Relaxed structures from a DFT study of interstitial H near the interface of SiO2 on Si(110)

They can include metastable forms and reference structures, such as a clean host or a free molecule. Learned potentials proposed many of the starting structures, and made any amorphous part.

A periodic cell (H7O73Si152, charge +1), relaxed in r2SCAN:
232
Lattice="10.8886 0 0 0 11.5491 0 -0.1241 0.8352 31.0585" pbc="T T T"
Si 1.515 4.098 0.522
Si 1.487 0.318 0.604
Si 7.978 6.09 0.624
Si 7.899 2.14 0.744
Si 2.862 6.046 0.661
Si 1.428 7.897 0.657
Si 2.716 9.869 0.68
Si 6.616 0.168 0.828
Si 2.893 2.201 0.761
Si 6.678 4.141 0.807
Si 6.677 8.025 0.844
Si 8.079 9.903 0.795
Si 0.037 4.124 2.428
Si 9.519 6.039 2.445
Si 0.02 0.278 2.492
Si 9.533 2.195 2.471
Si 0.002 7.952 2.544
Si 9.542 9.896 2.615
Si 4.069 6.032 2.677
Si 3.985 9.879 2.672
Si 5.341 0.246 2.762
Si 4.046 2.202 2.776
Si 5.407 4.107 2.759
Si 5.378 7.988 2.762
Si 1.299 0.274 4.507
Si 8.174 2.188 4.465
Si 1.291 4.121 4.472
Si 2.662 6.034 4.547
Si 8.186 6.039 4.451
Si 1.304 7.955 4.524
Si 8.18 9.889 4.55
Si 6.815 0.259 4.573
Si 2.639 2.2 4.613
Si 6.833 4.119 4.584
Si 6.822 7.964 4.588
Si 2.641 9.89 4.57
Si 9.504 2.189 6.422
Si 10.849 4.121 6.421
Si 9.496 6.045 6.421
Si 5.422 0.268 6.476
Si 10.856 0.265 6.451
Si 4.058 2.196 6.489
Si 5.431 4.116 6.481
Si 4.059 6.036 6.454
Si 5.424 7.962 6.485
Si 10.859 7.96 6.464
Si 4.055 9.89 6.463
Si 9.507 9.888 6.483
Si 1.337 4.117 8.35
Si 1.345 0.265 8.373
Si 6.774 0.265 8.399
Si 2.7 2.194 8.403
Si 8.133 2.191 8.351
Si 6.778 4.117 8.402
Si 2.704 6.038 8.38
Si 8.132 6.045 8.353
Si 1.345 7.963 8.383
Si 6.77 7.966 8.414
Si 2.706 9.889 8.398
Si 8.133 9.888 8.395
Si 4.055 2.191 10.325
Si 9.504 2.188 10.271
Si -0.03 4.12 10.273
Si 5.416 4.117 10.323
Si 4.059 6.042 10.308
Si 9.501 6.046 10.273
Si -0.017 7.965 10.312
Si 5.418 7.967 10.344
Si 4.056 9.888 10.335
Si 9.509 9.886 10.306
Si -0.024 11.812 10.297
Si 5.414 11.814 10.321
Si 2.678 2.19 12.232
Si 8.14 2.186 12.195
Si 1.329 4.124 12.202
Si 6.787 4.118 12.235
Si 2.696 6.045 12.224
Si 8.144 6.047 12.201
Si 8.156 9.888 12.232
Si 1.329 11.807 12.233
Si 6.787 11.803 12.23
Si 1.334 7.968 12.254
Si 6.785 7.976 12.27
Si 2.696 9.892 12.265
Si 4.068 2.174 14.126
Si 9.519 2.184 14.097
Si -0.029 4.115 14.123
Si 5.41 4.105 14.15
Si 4.082 6.06 14.13
Si 9.499 6.051 14.121
Si 5.418 11.813 14.146
Si -0.023 7.968 14.19
Si 5.415 7.986 14.203
Si 4.037 9.896 14.217
Si 9.498 9.883 14.168
Si -0.025 11.807 14.163
Si 8.206 2.191 16.028
Si 1.456 4.097 15.954
Si 8.071 6.044 15.987
Si 2.713 6.057 16.025
Si 2.768 2.155 16.068
Si 6.782 4.086 16.058
Si 8.078 9.898 16.053
Si 1.321 11.84 16.106
Si 6.781 11.846 16.059
Si 1.3 7.96 16.156
Si 6.706 7.981 16.184
Si 2.669 9.891 16.171
Si 9.499 5.931 17.81
Si 9.63 2.32 17.93
Si 0.169 4.183 17.854
Si 4.115 2.173 18.015
Si 5.448 4.102 18.013
Si 4.026 5.978 17.963
Si 10.681 7.953 18.008
Si 9.417 9.952 17.957
Si -0.051 11.812 18.044
Si 5.455 11.79 18.005
Si 5.282 7.931 18.146
Si 3.991 9.966 18.156
O 8.585 2.752 19.138
O 8.587 5.508 19.13
H 3.207 2.18 19.202
O 0.995 4.328 19.292
O 3.084 5.949 19.313
O 6.429 11.704 19.334
O 6.363 4.127 19.397
O 8.53 10.075 19.351
O 0.857 11.598 19.406
O 3.126 10.266 19.543
O 6.094 7.665 19.579
Si 7.949 4.133 19.708
Si 1.897 5.325 20.203
Si 0.278 7.913 20.295
Si 7.433 10.838 20.253
Si 1.766 10.647 20.354
O 1.026 6.552 20.796
O 1.055 9.258 20.771
H 9.839 7.937 20.939
Si 6.102 8.179 21.103
O 6.658 9.698 21.107
O 8.282 4.119 21.268
O 8.101 11.875 21.302
O 2.505 4.498 21.442
O 1.972 11.45 21.735
O 4.618 8.212 21.771
O 6.969 7.194 22.081
O 3.125 2.092 22.374
O 4.965 3.987 22.356
Si 3.37 3.686 22.505
Si 8.738 4.597 22.717
Si 7.713 0.831 22.786
O 6.616 2.009 22.782
O 9.19 6.16 22.797
Si 2.106 0.97 22.933
O 9.989 3.727 23.233
Si 8.094 7.265 23.257
O 0.729 1.686 23.409
Si 6.097 3.412 23.376
Si 4.437 8.33 23.374
O 8.411 8.857 23.438
O 9.041 1.286 23.566
O 7.39 4.363 23.611
O 7.031 11.17 23.58
O 3.183 9.258 23.754
Si 10.234 2.292 23.939
O 2.941 4.059 24.036
O 4.124 6.855 23.992
O 5.805 8.931 24.021
Si 7.221 9.706 24.182
O 2.692 11.768 24.251
H 0.378 9.21 24.417
O 0.773 10.059 24.623
Si 2.374 10.255 24.74
O 5.351 3.27 24.825
O 7.815 6.842 24.825
Si 3.898 3.798 25.321
Si 3.614 6.69 25.523
O 10.168 2.545 25.561
O 2.009 6.948 25.63
O 7.579 9.901 25.752
O 10.286 7.177 25.891
Si 8.812 6.494 26.048
O 9.09 4.896 26.128
O 4.005 5.225 26.094
O 3.253 2.68 26.284
O 2.847 10.01 26.281
H 6.671 12.249 26.254
O 4.372 7.837 26.363
Si 9.488 3.448 26.703
Si 0.801 7.032 26.692
Si 6.757 10.88 26.76
O 5.291 10.28 26.969
Si 4.058 9.268 27.051
O 8.123 2.799 27.351
O 8.134 7.04 27.41
O 1.368 1.297 27.579
O 0.829 5.725 27.627
Si 2.645 2.275 27.705
O 1.016 8.273 27.693
O 10.43 3.555 28.038
O 7.469 10.882 28.218
O 9.844 12.048 28.359
O 2.159 3.617 28.483
O 9.683 9.427 28.469
O 3.748 1.488 28.6
Si 0.782 4.455 28.593
O 3.841 8.884 28.615
Si 7.41 3.384 28.659
O 7.41 4.96 28.729
Si 0.533 12.112 28.744
Si 7.423 6.58 28.769
Si 0.352 9.165 28.843
O 5.947 2.832 28.896
O 5.904 7.126 28.853
O 1.098 10.607 28.919
Si 8.92 10.796 28.864
Si 4.748 7.986 29.614
Si 4.786 2.037 29.701
H 9.256 2.53 29.815
O 8.365 2.873 30.025
O 0.533 4.847 30.144
O 8.307 7.002 30.069
O 0.604 1.343 30.176
O 0.448 8.503 30.311
O 3.764 6.976 30.416
O 5.524 0.872 30.537
O 8.847 10.891 30.473
O 5.511 8.988 30.625
H 3.527 10.708 30.59
O 3.998 3.026 30.699
H 5.602 4.987 30.73

A periodic cell (H7O73Si152, charge -1), relaxed in r2SCAN:
232
Lattice="10.8886 0 0 0 11.5491 0 -0.1241 0.8352 31.0585" pbc="T T T"
Si 1.568 0.333 0.584
Si 7.904 2.185 0.636
Si 1.527 4.079 0.56
H 9.826 0.273 0.703
Si 2.849 6.041 0.696
Si 7.939 6.081 0.658
Si 1.438 7.911 0.676
Si 2.75 9.868 0.731
Si 6.645 0.206 0.827
Si 2.947 2.207 0.792
Si 6.633 4.143 0.841
Si 8.047 9.886 0.808
Si 6.654 8.026 0.882
Si 10.629 0.296 2.056
Si 9.448 2.26 2.459
Si 0.025 4.12 2.454
Si 9.522 6.043 2.456
Si -0.011 7.962 2.556
Si 9.499 9.872 2.633
Si 4.064 6.036 2.716
Si 3.989 9.884 2.734
Si 5.361 0.241 2.764
Si 4.065 2.201 2.823
Si 5.401 4.118 2.804
Si 5.369 7.99 2.807
Si 1.194 0.282 4.387
Si 8.188 2.205 4.489
Si 1.303 4.106 4.483
Si 8.193 6.044 4.468
Si 1.31 7.98 4.532
Si 6.825 0.271 4.586
Si 2.607 2.147 4.628
Si 6.838 4.126 4.619
Si 2.643 6.041 4.571
Si 6.83 7.969 4.62
Si 2.602 9.95 4.601
Si 8.185 9.896 4.584
Si 0.011 0.274 6.427
Si 9.517 2.179 6.441
Si 10.853 4.118 6.428
Si 9.509 6.049 6.434
Si 5.421 0.274 6.481
Si 4.054 2.202 6.483
Si 5.428 4.122 6.503
Si 4.058 6.043 6.468
Si 5.424 7.968 6.508
Si 10.859 7.973 6.47
Si 4.051 9.893 6.465
Si 9.526 9.913 6.505
Si 1.339 0.269 8.378
Si 6.777 0.271 8.404
Si 2.705 2.193 8.405
Si 8.143 2.193 8.363
Si 1.341 4.118 8.357
Si 6.785 4.121 8.416
Si 2.704 6.044 8.392
Si 8.141 6.048 8.365
Si 1.351 7.972 8.389
Si 6.78 7.97 8.428
Si 2.712 9.899 8.407
Si 8.141 9.897 8.406
Si 4.058 2.196 10.33
Si 9.508 2.19 10.285
Si -0.024 4.122 10.283
Si 5.422 4.121 10.334
Si 4.064 6.047 10.318
Si 9.509 6.051 10.283
Si -0.011 7.972 10.318
Si 4.061 9.894 10.344
Si 9.514 9.894 10.317
Si -0.014 11.818 10.31
Si 5.42 11.819 10.327
Si 5.425 7.973 10.355
Si 2.685 2.194 12.241
Si 8.146 2.191 12.207
Si 1.334 4.127 12.212
Si 6.791 4.122 12.247
Si 2.702 6.049 12.234
Si 8.151 6.051 12.21
Si 8.163 9.893 12.242
Si 1.332 11.813 12.247
Si 6.791 11.808 12.238
Si 1.34 7.974 12.26
Si 6.79 7.98 12.283
Si 2.703 9.897 12.276
Si 4.073 2.179 14.137
Si 9.523 2.188 14.109
Si -0.022 4.119 14.135
Si 4.086 6.064 14.141
Si 9.504 6.056 14.129
Si 5.416 4.109 14.162
Si -0.015 7.972 14.198
Si 5.421 7.99 14.217
Si 4.042 9.9 14.229
Si 9.504 9.887 14.178
Si -0.017 11.812 14.178
Si 5.424 11.818 14.155
Si 8.211 2.196 16.039
Si 1.462 4.101 15.968
Si 8.078 6.049 15.996
Si 2.721 6.06 16.037
Si 2.776 2.16 16.081
Si 6.786 4.092 16.072
Si 8.083 9.901 16.061
Si 1.327 11.844 16.121
Si 6.786 11.849 16.068
Si 1.307 7.963 16.164
Si 6.709 7.985 16.201
Si 2.677 9.895 16.186
Si 9.506 5.937 17.815
Si 9.633 2.325 17.939
Si 0.175 4.187 17.867
Si 4.124 2.178 18.028
Si 5.458 4.109 18.029
Si 4.03 5.982 17.977
Si 10.69 7.958 18.015
Si 9.422 9.954 17.961
Si 5.462 11.792 18.012
Si -0.048 11.817 18.052
Si 5.289 7.934 18.168
Si 3.994 9.971 18.173
O 8.588 2.761 19.147
O 8.591 5.519 19.134
H 3.221 2.184 19.22
O 0.998 4.331 19.309
O 3.088 5.949 19.327
O 6.436 11.701 19.342
O 6.371 4.136 19.414
O 8.534 10.067 19.355
O 0.855 11.605 19.417
O 6.095 7.656 19.602
O 3.131 10.285 19.56
Si 7.96 4.143 19.72
Si 1.9 5.329 20.22
Si 0.28 7.92 20.303
Si 7.44 10.832 20.259
Si 1.766 10.658 20.369
O 1.027 6.558 20.803
O 1.061 9.263 20.772
H 9.841 7.945 20.946
Si 6.11 8.174 21.128
O 6.664 9.695 21.11
O 8.311 4.133 21.272
O 8.116 11.872 21.296
O 2.507 4.511 21.462
O 1.956 11.464 21.746
O 4.626 8.216 21.791
O 6.981 7.194 22.103
O 4.971 3.981 22.346
O 3.114 2.1 22.366
Si 3.376 3.688 22.52
Si 8.753 4.608 22.731
Si 7.725 0.833 22.781
O 6.642 2.023 22.758
O 9.204 6.17 22.805
Si 2.1 0.982 22.949
O 9.992 3.725 23.244
Si 8.108 7.271 23.286
O 0.732 1.699 23.439
Si 6.109 3.416 23.368
Si 4.444 8.335 23.4
O 8.416 8.868 23.436
O 9.058 1.276 23.552
O 7.389 4.382 23.599
O 7.025 11.173 23.561
O 3.197 9.27 23.77
Si 10.228 2.295 23.974
O 4.131 6.856 24.001
O 5.819 8.934 24.032
O 2.963 4.053 24.051
Si 7.231 9.719 24.189
O 2.711 11.775 24.246
O 0.795 10.097 24.633
O 5.371 3.259 24.809
O 7.84 6.851 24.847
H 0.352 9.255 24.753
Si 2.397 10.27 24.767
Si 3.927 3.784 25.339
Si 3.619 6.677 25.534
O 10.121 2.538 25.576
O 2.01 6.903 25.623
O 7.611 9.928 25.742
O 10.298 7.17 25.924
O 9.091 4.892 26.14
O 4.039 5.217 26.093
Si 8.818 6.487 26.095
O 3.301 2.654 26.282
O 2.891 10.03 26.292
H 6.661 12.246 26.27
O 4.362 7.834 26.366
Si 0.822 7.008 26.717
Si 9.466 3.439 26.756
Si 6.789 10.883 26.784
O 5.34 10.237 26.989
Si 4.081 9.262 27.079
O 8.126 2.802 27.41
O 8.13 7.053 27.437
O 1.388 1.279 27.497
Si 2.661 2.253 27.702
O 0.856 5.735 27.677
O 1.082 8.278 27.665
O 10.483 3.558 28.01
O 7.534 10.879 28.209
O 2.192 3.617 28.444
O 9.756 9.415 28.42
O 9.903 12.017 28.442
O 3.742 1.468 28.617
Si 0.807 4.433 28.614
O 3.838 8.883 28.631
O 7.348 4.96 28.675
Si 0.608 12.108 28.722
O 5.918 2.832 28.833
Si 7.436 3.363 28.773
Si 7.394 6.556 28.788
Si 0.418 9.168 28.825
O 5.882 7.141 28.852
O 1.177 10.597 28.874
Si 8.973 10.757 28.892
Si 4.728 7.97 29.643
Si 4.8 2.054 29.693
O 0.892 1.371 30.082
O 8.287 2.952 30.096
O 8.265 6.982 30.096
O 0.589 4.831 30.161
O 0.509 8.513 30.295
O 3.718 6.969 30.419
O 5.526 0.892 30.547
O 8.822 10.668 30.483
O 4.014 3.054 30.691
O 5.472 8.959 30.67
H 3.574 10.667 30.654
H 5.53 5.101 30.79

A periodic cell (H7O73Si152, charge -1), relaxed in r2SCAN:
232
Lattice="10.8886 0 0 0 11.5491 0 -0.1241 0.8352 31.0585" pbc="T T T"
H 10.585 2.194 0.548
Si 1.56 4.138 0.509
Si 1.544 0.283 0.598
Si 7.894 2.163 0.574
Si 2.905 2.205 0.745
Si 2.902 6.061 0.685
Si 7.961 6.063 0.65
Si 1.455 7.902 0.709
Si 2.772 9.852 0.705
Si 6.619 0.215 0.831
Si 8.078 9.94 0.83
Si 6.653 4.132 0.865
Si 6.716 8.04 0.879
Si 9.82 2.205 1.902
Si 0.091 4.175 2.423
Si 0.077 0.259 2.487
Si 9.523 6.042 2.463
Si 10.875 7.967 2.569
Si 9.549 9.925 2.642
Si 4.082 6.035 2.718
Si 4.006 9.885 2.713
Si 5.356 0.252 2.779
Si 4.05 2.207 2.776
Si 5.41 4.113 2.818
Si 5.39 7.99 2.789
Si 8.276 2.195 4.333
Si 1.29 0.287 4.528
Si 1.282 4.132 4.49
Si 8.172 6.021 4.465
Si 1.296 7.967 4.545
Si 6.842 0.331 4.59
Si 2.637 2.21 4.614
Si 6.865 4.062 4.622
Si 2.652 6.047 4.571
Si 6.839 7.971 4.61
Si 2.633 9.902 4.594
Si 8.163 9.924 4.565
Si 9.444 2.197 6.39
Si 10.828 4.107 6.433
Si 9.493 6.045 6.429
Si 5.42 0.277 6.469
Si 10.833 0.296 6.465
Si 4.056 2.208 6.493
Si 5.43 4.131 6.485
Si 4.053 6.047 6.474
Si 5.419 7.973 6.496
Si 10.842 7.97 6.48
Si 4.051 9.902 6.483
Si 9.501 9.906 6.491
Si 1.33 0.278 8.381
Si 6.765 0.282 8.4
Si 2.692 2.203 8.405
Si 8.138 2.203 8.357
Si 1.322 4.123 8.356
Si 6.767 4.121 8.413
Si 2.689 6.049 8.392
Si 8.123 6.049 8.361
Si 1.331 7.973 8.398
Si 6.766 7.975 8.424
Si 2.692 9.899 8.41
Si 8.124 9.903 8.403
Si 4.045 2.2 10.331
Si 9.489 2.198 10.286
Si -0.038 4.126 10.285
Si 5.408 4.125 10.334
Si 4.048 6.05 10.319
Si 9.49 6.053 10.283
Si -0.031 7.975 10.325
Si 4.047 9.899 10.345
Si 9.498 9.898 10.316
Si -0.033 11.825 10.309
Si 5.408 11.823 10.325
Si 5.41 7.976 10.353
Si 2.671 2.198 12.241
Si 8.133 2.194 12.212
Si 1.319 4.132 12.214
Si 6.776 4.125 12.248
Si 2.688 6.054 12.238
Si 8.136 6.054 12.213
Si 8.147 9.897 12.244
Si 1.319 11.816 12.244
Si 6.776 11.812 12.239
Si 1.324 7.977 12.265
Si 6.775 7.984 12.281
Si 2.689 9.9 12.278
Si 4.058 2.183 14.137
Si 9.509 2.192 14.115
Si -0.036 4.123 14.139
Si 4.071 6.068 14.146
Si 9.489 6.059 14.134
Si 5.402 4.113 14.164
Si -0.03 7.976 14.204
Si 5.408 7.994 14.217
Si 4.028 9.903 14.231
Si 9.488 9.891 14.182
Si -0.032 11.815 14.176
Si 5.409 11.821 14.157
Si 8.2 2.199 16.046
Si 1.447 4.105 15.973
Si 2.707 6.064 16.045
Si 8.065 6.05 16.005
Si 2.761 2.164 16.081
Si 6.773 4.093 16.073
Si 8.07 9.904 16.069
Si 1.315 11.847 16.118
Si 6.772 11.853 16.072
Si 1.291 7.967 16.172
Si 6.696 7.987 16.201
Si 2.663 9.897 16.189
Si 9.49 5.936 17.828
Si 9.622 2.326 17.946
Si 0.164 4.189 17.875
Si 4.109 2.179 18.028
Si 5.445 4.108 18.028
Si 4.019 5.983 17.984
Si 10.671 7.96 18.024
Si 9.408 9.961 17.972
Si 5.45 11.796 18.017
Si -0.056 11.819 18.052
Si 5.278 7.936 18.166
Si 3.983 9.973 18.174
H 3.207 2.186 19.22
O 8.581 2.757 19.159
O 8.583 5.512 19.151
O 0.989 4.332 19.316
O 3.084 5.943 19.34
O 6.422 11.711 19.348
O 6.358 4.131 19.413
O 8.532 10.095 19.372
O 0.85 11.605 19.415
O 6.095 7.667 19.595
O 3.123 10.282 19.563
Si 7.944 4.137 19.731
Si 1.892 5.327 20.23
Si 0.271 7.92 20.309
Si 7.426 10.85 20.272
Si 1.758 10.658 20.37
O 1.021 6.56 20.81
O 1.051 9.264 20.775
H 9.834 7.944 20.957
Si 6.109 8.18 21.123
O 6.655 9.703 21.115
O 8.273 4.12 21.288
O 8.083 11.892 21.32
O 2.492 4.507 21.475
O 1.951 11.464 21.747
O 4.625 8.21 21.789
O 6.983 7.196 22.09
O 3.1 2.098 22.388
O 4.949 3.982 22.379
Si 3.354 3.687 22.542
Si 8.728 4.596 22.743
Si 7.701 0.836 22.815
O 6.605 2.014 22.816
O 9.191 6.156 22.806
Si 2.083 0.976 22.956
O 9.972 3.717 23.249
Si 8.104 7.269 23.279
O 0.709 1.689 23.433
Si 6.08 3.419 23.41
Si 4.451 8.331 23.397
O 8.423 8.863 23.432
O 9.033 1.28 23.585
O 7.37 4.377 23.623
O 7.021 11.162 23.589
O 3.212 9.276 23.767
Si 10.217 2.293 23.986
O 4.136 6.855 24.007
O 5.83 8.916 24.028
O 2.927 4.051 24.07
Si 7.238 9.703 24.199
O 2.678 11.766 24.259
O 0.78 10.055 24.597
H 0.357 9.197 24.68
O 7.829 6.854 24.841
Si 2.377 10.251 24.759
O 5.334 3.281 24.85
Si 3.881 3.796 25.369
Si 3.612 6.705 25.539
O 10.144 2.546 25.59
O 2.012 6.995 25.603
O 7.619 9.895 25.756
O 10.296 7.179 25.893
O 9.1 4.895 26.115
O 3.981 5.237 26.114
Si 8.822 6.487 26.076
O 3.249 2.669 26.317
O 2.843 10.004 26.294
H 6.777 12.249 26.302
O 4.375 7.851 26.372
Si 0.815 6.998 26.691
Si 9.455 3.447 26.752
Si 6.802 10.87 26.784
O 5.305 10.31 26.886
Si 4.083 9.293 27.056
O 8.083 2.814 27.342
O 8.16 7.038 27.435
O 1.342 1.26 27.536
O 0.901 5.642 27.526
Si 2.618 2.228 27.73
O 1.021 8.195 27.739
O 10.425 3.578 28.047
O 7.477 10.79 28.248
O 9.861 11.963 28.344
O 2.141 3.563 28.513
O 9.692 9.364 28.521
O 3.688 1.414 28.635
Si 0.789 4.445 28.594
O 7.275 4.953 28.631
O 3.897 8.953 28.624
O 5.832 2.815 28.732
Si 7.351 3.352 28.692
Si 0.546 12.054 28.727
Si 7.4 6.543 28.773
O 5.916 7.19 28.836
Si 0.367 9.12 28.876
O 1.13 10.547 28.858
Si 8.934 10.748 28.905
Si 4.791 8.046 29.635
Si 4.777 2.029 29.667
O 8.166 2.891 30.009
O 0.62 4.987 30.102
O 8.282 6.922 30.088
O 0.716 1.24 30.152
O 3.793 7.06 30.435
O 0.484 8.499 30.355
O 5.543 0.892 30.52
O 8.856 10.852 30.506
O 5.575 9.032 30.638
H 3.608 10.617 30.641
O 4.007 3.026 30.678
H 5.563 5.07 30.797

A periodic cell (H7O73Si152, charge +1), relaxed in r2SCAN:
232
Lattice="10.8886 0 0 0 11.5491 0 -0.1241 0.8352 31.0585" pbc="T T T"
Si 8.354 1.699 0.516
Si 1.572 4.106 0.526
Si 6.592 4.216 0.546
Si 7.98 6.088 0.539
Si 1.471 0.289 0.614
Si 2.917 6.059 0.634
Si 1.46 7.889 0.632
Si 2.733 9.867 0.702
Si 6.674 0.092 0.767
Si 2.873 2.159 0.793
Si 8.117 9.816 0.802
Si 6.663 8.005 0.88
Si 0.068 4.121 2.413
Si 9.521 6.021 2.401
Si 0.012 0.272 2.499
Si 9.531 2.215 2.501
Si 0.022 7.93 2.511
Si 5.511 3.97 2.638
Si 4.169 5.951 2.617
Si 9.562 9.873 2.627
Si 5.393 0.199 2.705
Si 4.031 9.832 2.669
Si 4.068 2.134 2.773
Si 5.419 7.932 2.812
Si 8.213 6.007 4.428
Si 1.322 0.244 4.495
Si 6.842 0.231 4.547
Si 8.207 2.161 4.479
Si 1.319 4.096 4.46
Si 6.864 4.08 4.534
Si 2.73 5.978 4.498
Si 1.354 7.906 4.478
Si 2.667 2.171 4.614
Si 6.86 7.931 4.622
Si 2.67 9.858 4.554
Si 8.205 9.862 4.557
Si 0 0.238 6.449
Si 9.536 2.16 6.426
Si -0.006 4.093 6.417
Si 5.454 4.091 6.441
Si 4.083 6.008 6.439
Si 9.527 6.013 6.403
Si 0.014 7.921 6.432
Si 5.444 0.242 6.455
Si 4.08 2.172 6.488
Si 5.445 7.936 6.498
Si 4.075 9.864 6.459
Si 9.548 9.855 6.477
Si 8.158 2.169 8.347
Si 8.156 6.024 8.34
Si 1.371 0.245 8.374
Si 6.798 0.241 8.381
Si 2.725 2.174 8.405
Si 1.36 4.096 8.351
Si 6.8 4.096 8.374
Si 2.728 6.016 8.37
Si 1.368 7.939 8.371
Si 6.793 7.944 8.422
Si 2.728 9.866 8.398
Si 8.163 9.863 8.388
Si 4.078 2.176 10.326
Si 9.52 2.173 10.271
Si -0.012 4.104 10.273
Si 5.44 4.102 10.308
Si 4.079 6.025 10.304
Si 9.518 6.03 10.27
Si 0.002 7.948 10.302
Si 4.075 9.871 10.34
Si 9.528 9.871 10.305
Si -0.005 11.798 10.295
Si 5.436 11.795 10.311
Si 5.439 7.951 10.351
Si 2.694 2.181 12.233
Si 8.154 2.176 12.192
Si 1.341 4.114 12.206
Si 6.802 4.109 12.232
Si 2.711 6.033 12.223
Si 8.162 6.037 12.204
Si 8.174 9.877 12.233
Si 1.344 11.798 12.234
Si 6.802 11.791 12.228
Si 1.347 7.957 12.251
Si 6.8 7.965 12.278
Si 2.71 9.88 12.273
Si 4.081 2.171 14.129
Si 9.527 2.178 14.096
Si -0.018 4.109 14.131
Si 9.507 6.047 14.133
Si 4.091 6.054 14.134
Si 5.425 11.807 14.144
Si 5.423 4.101 14.153
Si -0.009 7.962 14.193
Si 5.423 7.981 14.209
Si 4.045 9.89 14.234
Si 9.509 9.877 14.175
Si -0.012 11.803 14.165
Si 8.205 2.19 16.021
Si 1.468 4.095 15.963
Si 8.072 6.046 16.003
Si 2.728 6.051 16.038
Si 2.786 2.158 16.076
Si 6.785 4.088 16.072
Si 8.073 9.897 16.053
Si 1.337 11.841 16.106
Si 6.775 11.843 16.065
Si 1.314 7.957 16.162
Si 6.697 7.984 16.199
Si 2.679 9.892 16.2
Si 9.503 5.931 17.825
Si 9.634 2.322 17.911
Si 0.175 4.186 17.861
Si 9.417 9.961 17.948
Si 4.127 2.185 18.032
Si 4.031 5.976 17.99
Si 10.678 7.962 17.999
Si -0.053 11.821 18.025
Si 5.453 11.794 18.024
Si 5.472 4.109 18.051
Si 5.266 7.945 18.17
Si 3.965 9.989 18.222
O 8.578 2.734 19.113
H 3.208 2.19 19.211
O 8.613 5.494 19.155
O 0.987 4.334 19.307
O 3.085 5.933 19.336
O 6.444 11.712 19.34
O 6.39 4.13 19.435
O 8.553 10.096 19.355
O 0.829 11.622 19.404
O 6.106 7.659 19.58
O 3.095 10.32 19.609
Si 7.983 4.112 19.73
Si 1.877 5.342 20.221
Si 0.249 7.935 20.285
Si 7.446 10.844 20.259
Si 1.707 10.688 20.392
O 1.007 6.583 20.781
O 1.006 9.284 20.789
H 9.803 7.944 20.918
Si 6.128 8.171 21.106
O 6.673 9.695 21.097
O 8.39 4.044 21.275
O 8.101 11.877 21.32
O 2.445 4.554 21.5
O 4.651 8.194 21.788
O 1.782 11.491 21.795
O 7.009 7.19 22.066
O 2.944 2.131 22.395
O 4.888 3.935 22.352
Si 3.288 3.701 22.549
Si 8.727 4.575 22.742
Si 7.673 0.817 22.802
O 6.582 1.999 22.78
O 9.206 6.132 22.778
Si 1.973 1 23.009
Si 8.126 7.25 23.251
Si 6.047 3.404 23.361
O 9.909 3.715 23.416
Si 4.48 8.318 23.394
O 8.443 8.845 23.438
O 7.315 4.394 23.541
O 8.977 1.25 23.627
O 0.635 1.679 23.647
O 6.986 11.137 23.563
O 3.249 9.282 23.748
H 0.408 9.57 23.865
O 4.174 6.855 24.034
Si 10.105 2.275 24.129
O 2.925 4.075 24.095
O 5.855 8.881 24.05
Si 7.25 9.691 24.188
O 2.662 11.76 24.244
O 0.81 9.863 24.686
Si 2.385 10.238 24.729
O 5.342 3.266 24.828
O 7.839 6.8 24.805
Si 3.905 3.802 25.363
Si 3.629 6.689 25.552
O 2.022 6.906 25.572
O 9.87 2.487 25.744
O 7.636 9.916 25.743
O 10.304 7.031 25.884
O 4.038 5.229 26.132
Si 8.794 6.47 26.067
H 6.786 0.71 26.345
O 3.278 2.67 26.323
O 8.919 4.869 26.313
O 2.837 10.06 26.275
O 4.311 7.853 26.44
Si 0.836 6.992 26.653
Si 6.805 10.86 26.777
Si 9.375 3.455 26.947
O 5.311 10.298 26.884
Si 4.047 9.332 27.049
O 8.138 7.196 27.355
O 1.328 1.308 27.549
O 0.963 5.722 27.635
O 1.048 8.258 27.624
Si 2.633 2.24 27.723
O 8.129 2.937 27.903
O 10.524 3.584 28.07
O 7.477 10.754 28.251
O 9.842 11.98 28.363
O 2.218 3.584 28.54
O 6.981 5.226 28.52
O 9.725 9.363 28.458
O 3.676 1.385 28.638
Si 0.865 4.467 28.612
O 3.809 9.092 28.641
Si 7.354 6.79 28.682
Si 0.533 12.083 28.723
O 5.705 2.947 28.799
O 5.942 7.537 28.828
Si 0.405 9.135 28.794
Si 7.1 3.695 28.872
O 1.129 10.584 28.864
Si 8.946 10.717 28.871
Si 4.703 8.188 29.638
Si 4.737 1.998 29.68
O 8.312 6.999 29.99
O 0.681 1.277 30.16
O 0.609 4.901 30.151
O 3.754 7.067 30.339
O 0.536 8.469 30.263
O 5.635 0.887 30.435
O 8.889 10.756 30.486
H 9.225 2.099 30.569
O 7.432 3.804 30.615
H 5.378 5.233 30.628
H 3.515 10.789 30.595
O 4.001 2.927 30.768
O 5.39 9.103 30.777
